Relaxed surfaces of AgB3O5 (Pna21)

Miller indices refer to the conventional cell with roughly a = 10.3 Å, b = 8.3 Å, c = 3.9 Å. A slab's termination, or an adsorbate's site, needn't be the most stable one. Unless it was free, the lattice is the bulk crystal's, which may come from another functional.

A (011) slab (12 Ag, 36 B and 60 O atoms), relaxed in r2SCAN with the first 40 atoms held:
108
Lattice="9.1747 0 0 0 10.3488 0 0 0 24.7403" pbc="T T F"
O 0.31 5.927 10.517
O 4.897 9.597 10.517
O 5.899 7.304 10.712
O 1.311 8.219 10.712
Ag 3.928 5.978 11.012
Ag 8.516 9.545 11.012
B 4.219 1.926 11.298
O 5.606 2.434 11.294
O 1.018 2.741 11.294
B 8.806 3.249 11.298
B 6.689 1.694 11.633
B 2.101 3.481 11.633
O 7.982 2.13 11.682
O 3.395 3.045 11.682
B 6.768 6.868 11.67
B 2.181 8.655 11.67
B 0.644 5.464 11.949
B 5.231 10.059 11.949
O 6.536 0.362 11.963
O 1.948 4.812 11.963
O 6.615 5.536 12
O 2.027 9.987 12
O 4.189 0.752 12.323
O 8.776 4.422 12.323
O 7.725 7.608 12.282
O 3.137 7.915 12.282
O 0.651 6.544 12.845
O 5.238 8.979 12.845
B 2.877 0.29 12.99
B 7.464 4.885 12.99
B 8.614 7.1 13.346
B 4.027 8.423 13.346
Ag 9.02 0.803 13.384
Ag 4.433 4.371 13.384
O 2.186 1.37 13.561
O 6.774 3.805 13.561
O 7.849 5.927 14.028
O 3.261 9.597 14.028
O 4.263 7.304 14.224
O 8.85 8.219 14.224
Ag 5.965 7.43 6.63
Ag 1.378 8.093 6.63
O 8.149 7.321 6.815
O 3.562 8.202 6.815
O 7.431 2.439 7.421
O 2.843 2.736 7.421
O 0.608 2.203 7.73
O 5.195 2.971 7.73
B 6.173 2.041 7.81
B 1.586 3.134 7.81
B 8.513 1.754 7.888
B 3.926 3.42 7.888
B 8.507 6.88 8.017
B 3.92 8.643 8.017
O 5.992 0.767 8.315
O 1.404 4.407 8.315
O 8.344 0.517 8.495
O 3.756 4.657 8.495
O 8.005 5.71 8.631
O 3.418 9.813 8.631
B 2.481 5.202 8.706
O 0.332 7.544 8.717
O 4.919 7.98 8.717
B 7.068 10.321 8.706
O 2.338 6.396 9.314
O 6.926 9.128 9.314
B 4.051 0.043 9.692
B 8.639 5.131 9.692
B 1.099 7.095 9.824
B 5.686 8.428 9.824
O 3.789 1.337 10.019
O 8.377 3.838 10.019
Ag 1.314 0.78 10.066
Ag 5.901 4.394 10.066
O 4.118 2.448 14.648
O 8.706 2.726 14.648
B 2.677 1.952 14.802
B 7.264 3.222 14.802
Ag 2.294 5.874 14.868
Ag 6.881 9.649 14.868
B 5.171 1.68 15.085
O 6.474 2.06 15.115
O 1.886 3.115 15.115
B 0.583 3.494 15.085
B 4.852 6.982 15.416
B 0.264 8.541 15.416
O 4.956 0.371 15.477
O 0.368 4.803 15.477
B 8.205 5.31 15.596
B 3.618 10.213 15.596
O 2.681 0.933 15.828
O 7.268 4.242 15.828
O 6.038 7.509 15.849
O 1.45 8.014 15.849
O 4.3 5.897 16.063
O 8.887 9.626 16.063
O 8.054 6.427 16.449
O 3.467 9.096 16.449
B 6.733 6.65 16.728
B 2.146 8.873 16.728
B 4.853 5.316 17.289
B 0.266 10.207 17.289
Ag 3.252 2.587 17.422
Ag 7.84 2.587 17.422
O 6.045 5.964 17.665
O 1.458 9.559 17.665
O 8.913 0.86 17.911
O 4.325 4.315 17.911

A (100) slab (4 Ag, 12 B and 20 O atoms), relaxed in r2SCAN:
36
Lattice="3.8742 0 0 0 8.3166 0 0 0 24.4419" pbc="T T F"
O 3.569 0.99 7.223
O 3.319 3.394 7.449
B 3.499 2.204 7.949
B 3.807 8.23 7.981
O 2.943 7.195 8.204
Ag 0.406 4.885 8.542
O 0.98 0.048 8.966
O 3.557 2.002 9.369
B 2.149 7.435 9.377
O 1.605 6.221 9.937
B 0.183 0.857 10.055
Ag 1.961 3.389 10.321
O 2.907 8.191 10.436
O 1.004 1.158 11.128
B 1.223 6.167 11.287
B 1.955 0.235 11.638
O 0.73 4.955 11.677
O 1.367 7.272 12.053
O 3.304 3.114 12.389
O 2.667 0.797 12.765
B 0.018 4.394 12.803
B 3.16 2.009 13.155
O 2.941 5.316 13.314
O 0.97 4.032 14.006
Ag 0.024 7.548 14.121
B 2.12 5.015 14.387
O 3.542 2.063 14.504
B 0.212 3.276 15.065
O 1.62 6.161 15.073
O 2.917 4.206 15.476
Ag 2.343 0.726 15.9
O 1.005 3.036 16.238
B 1.87 4.071 16.461
B 1.562 6.362 16.492
O 1.381 7.553 16.993
O 1.632 5.149 17.219

A (211) slab (16 Ag, 48 B and 80 O atoms), relaxed in r2SCAN with the first 59 atoms held:
144
Lattice="9.1747 0 0 3.2719 12.5072 0 0 0 25.6789" pbc="T T F"
O 8.172 1.913 10.645
O 9.887 8.146 10.675
B 5.855 3.58 10.973
O 10.046 5.837 10.994
B 8.325 3.2 11.12
B 10.736 7.051 11.129
O 4.583 11.089 11.116
O 5.824 2.034 11.162
Ag 7.705 6.405 11.166
B 10.04 9.433 11.151
O 7.242 4.003 11.255
O 9.618 3.533 11.406
O 2.654 4.257 11.428
B 4.513 1.277 11.454
B 1.267 4.675 11.716
O 8.169 12.339 11.729
O 5.031 4.29 11.919
O 3.923 8.505 11.941
Ag 1.482 1.48 12.069
B 3.737 4.679 12.124
O 10.996 9.702 12.072
Ag 11.788 12.018 12.109
O 6.409 9.956 12.245
B 5.453 10.912 12.154
O 3.822 1.85 12.533
O 1.946 7.33 12.573
B 2.712 8.684 12.667
Ag 5.564 7.094 13.012
O 3.584 5.596 13.144
O 10.412 5.07 13.224
O 5.299 11.829 13.175
B 8.503 11.917 13.174
O 8.51 10.52 13.308
B 7.299 9.779 13.41
B 2.28 6.142 13.499
O 7.535 8.36 13.509
O 8.251 6.174 13.581
O 9.808 12.448 13.551
B 4.219 1.608 13.879
O 8.41 3.864 13.9
B 6.689 1.228 14.026
B 9.1 5.079 14.034
O 2.947 9.117 14.022
O 4.189 0.061 14.068
Ag 6.069 4.433 14.072
B 8.404 7.461 14.057
O 5.606 2.031 14.161
O 7.982 1.561 14.312
O 1.018 2.285 14.334
B 6.149 11.812 14.36
B 8.806 2.703 14.622
O 6.533 10.366 14.634
O 3.395 2.318 14.825
O 2.287 6.533 14.847
B 2.101 2.707 15.03
O 9.36 7.73 14.978
Ag 10.152 10.046 15.015
Ag 12.292 12.016 14.974
B 3.817 8.94 15.06
Ag 6.961 11.553 6.796
O 8.214 2.272 7.203
O 6.727 9.395 7.214
O 4.314 9.238 7.411
O 4.951 2.84 7.457
B 8.396 3.597 7.494
O 7.361 4.478 7.644
O 7.707 0.03 7.725
O 9.681 4.018 7.731
Ag 8.937 9.624 7.808
B 7.49 1.34 7.891
Ag 2.912 3.353 7.913
B 5.545 9.635 7.861
O 11.268 10.193 7.894
O 2.418 7.877 8.047
O 3.094 0.64 8.134
B 9.944 5.345 8.144
B 7.585 5.731 8.179
O 8.88 6.208 8.245
B 3.083 9.097 8.163
B 11.656 11.449 8.25
O 2.045 5.567 8.424
O 4.243 6.324 8.415
B 5.561 2.955 8.582
B 2.871 6.726 8.692
O 6.638 6.483 8.777
O 6.585 1.815 8.873
B 5.299 6.743 9.094
O 5.588 10.316 9.099
O 3.551 11.647 9.078
B 3.867 0.458 9.218
Ag 1.209 1.333 9.189
O 8.108 11.988 9.334
O 5.455 3.817 9.634
O 3.506 9.327 9.721
B 4.345 10.578 9.76
Ag 7.277 8.993 10.086
O 5.195 7.574 10.197
O 3.67 1.31 10.3
B 6.873 1.365 10.339
O 2.851 7.058 10.309
B 8.934 11.751 10.487
O 10.177 12.484 10.458
B 3.869 8.125 10.568
O 9.165 10.338 10.619
O 4.716 7.945 15.238
O 9.483 5.37 15.48
B 10.239 6.693 15.515
O 5.497 12.408 15.452
Ag 3.977 5.167 15.848
O 3.706 9.97 15.989
O 1.954 3.63 16.052
B 6.839 9.964 16.079
O 8.764 3.11 16.158
O 6.813 8.565 16.27
B 9.847 4.146 16.413
B 5.516 7.893 16.514
O 8.175 10.505 16.466
O 6.557 4.192 16.639
O 5.771 6.432 16.728
Ag 4.534 2.507 16.82
B 5.856 12.155 16.817
O 10.565 7.119 16.949
O 5.852 10.638 16.98
B 8.304 11.766 17.005
O 6.842 1.821 17.072
B 7.517 3.097 17.107
B 6.64 5.495 17.149
O 3.981 0.092 17.167
B 4.534 9.906 17.249
O 9.613 12.044 17.422
B 7.238 0.601 17.539
B 2.255 6.397 17.646
Ag 8.523 8.029 17.593
O 4.795 8.566 17.569
O 1.611 0.24 17.682
O 9.812 4.688 17.743
Ag 10.82 9.843 17.661
O 7.689 5.78 18.042
B 3.734 12.113 17.991
O 8.461 0.342 18.07
B 8.529 4.659 18.197
O 3.186 5.85 18.223
O 3.719 10.732 18.18
O 7.951 3.455 18.421

A (201) slab (16 Ag, 48 B and 80 O atoms), relaxed in r2SCAN with the first 54 atoms held:
144
Lattice="8.3166 0 0 0 12.9281 0 0 0 26.8051" pbc="T T F"
O 7.387 1.209 11.304
O 5.088 7.673 11.304
B 6.193 0.559 11.444
B 7.971 2.522 11.417
Ag 3.429 5.949 11.392
B 6.281 7.023 11.444
B 4.504 8.986 11.417
Ag 0.73 12.413 11.392
O 5.069 1.061 12.008
Ag 4.888 3.502 11.98
O 7.406 7.525 12.008
Ag 7.587 9.966 11.98
O 2.036 3.999 12.053
O 2.123 10.463 12.053
B 3.813 0.302 12.174
O 8.256 5.261 12.225
B 0.346 6.766 12.174
O 4.219 11.726 12.225
O 0.06 2.896 12.874
B 0.847 4.197 12.875
O 4.098 9.36 12.874
B 3.311 10.661 12.875
O 3.228 0.78 13.403
O 0.93 7.244 13.403
O 0.91 0.146 13.742
O 3.248 6.61 13.742
O 6.281 3.417 14.038
O 6.194 9.881 14.038
B 2.035 0.829 14.065
O 7.084 1.223 14.079
B 7.469 2.573 14.078
B 2.123 7.293 14.065
O 5.391 7.687 14.079
B 5.006 9.037 14.078
O 1.232 4.577 14.17
O 2.926 11.041 14.17
O 5.088 5.351 14.405
O 7.387 11.815 14.405
B 7.971 0.2 14.518
Ag 3.429 3.627 14.493
B 6.281 4.701 14.545
B 4.504 6.664 14.518
Ag 0.73 10.091 14.493
B 6.193 11.165 14.545
Ag 4.888 1.18 15.081
O 7.406 5.203 15.109
Ag 7.587 7.644 15.081
O 5.069 11.667 15.109
O 2.036 1.677 15.154
O 2.123 8.141 15.154
O 8.256 2.939 15.327
B 0.346 4.444 15.276
O 4.219 9.404 15.327
B 3.813 10.908 15.276
O 1.355 12.755 6.823
Ag 3.02 9.237 7.428
Ag 7.692 12.163 7.389
O 0.784 4.77 7.533
O 3.396 11.631 7.473
Ag 0.531 1.76 7.73
O 0.977 9.481 7.715
B 2.242 12.356 7.748
O 5.992 1.733 7.812
O 3.09 4.358 7.886
O 6.942 5.84 7.936
O 5.575 12.393 8.007
B 1.944 5.101 8.095
O 5.041 10.057 8.134
O 7.36 3.491 8.23
O 6.123 8.021 8.234
B 5.187 0.745 8.308
B 6.106 2.999 8.316
B 7.881 4.819 8.307
B 4.542 11.413 8.329
B 7.146 7.079 8.418
B 6.203 9.404 8.453
Ag 4.071 7.143 8.85
O 5.084 3.669 8.897
B 3.735 3.755 8.922
B 0.389 9.617 8.871
O 7.324 10.005 8.905
O 2.031 6.159 8.984
O 4.122 1.036 9.08
O 2.059 12.739 9.08
O 8.226 7.437 9.159
B 3.266 0.072 9.785
O 0.022 5.151 9.804
B 0.804 6.479 9.774
O 4.122 11.66 9.796
O 3.092 3.438 10.102
O 0.983 9.784 10.166
O 0.878 2.534 10.604
O 3.254 8.953 10.628
B 1.956 3.282 10.87
B 2.149 9.698 10.885
O 7.036 3.534 11.035
B 7.431 4.883 10.977
O 6.256 5.734 10.977
O 5.41 9.996 10.994
B 5.03 11.362 10.959
O 6.21 12.193 10.989
O 2.928 0.474 11.108
O 1.232 6.884 11.071
B 0.842 1.929 15.946
O 0.013 0.554 15.997
O 4.14 7.057 16.007
B 3.305 8.35 16
O 0.949 4.857 16.522
O 3.2 11.427 16.498
B 7.228 0.209 16.833
O 3.28 4.22 16.883
O 0.869 10.832 16.934
O 6.337 1.175 17.214
B 2.147 4.919 17.168
O 5.443 5.397 17.207
B 5.049 6.746 17.205
B 2.026 11.493 17.169
O 6.999 11.873 17.207
O 1.168 2.181 17.317
O 6.217 7.683 17.282
O 2.956 8.779 17.264
Ag 3.471 1.461 17.509
Ag 8.205 6.634 17.647
B 6.349 2.444 17.822
O 5.154 3.056 17.77
B 4.568 4.408 17.755
B 7.994 10.939 17.814
B 6.178 8.929 17.915
O 7.397 9.615 18
O 2.141 5.842 18.237
Ag 4.826 11.661 18.16
O 2.054 12.486 18.196
B 0.301 2.035 18.369
O 7.49 2.838 18.445
O 4.216 7.073 18.448
O 5.029 9.389 18.446
B 3.656 8.646 18.499
B 3.439 5.953 18.747
B 0.872 12.648 18.919
O 4.075 4.808 19.076
Ag 0.958 8.857 19.069
O 0.061 11.584 19.083
O 0.458 1.004 19.26
O 2.959 8.848 19.636
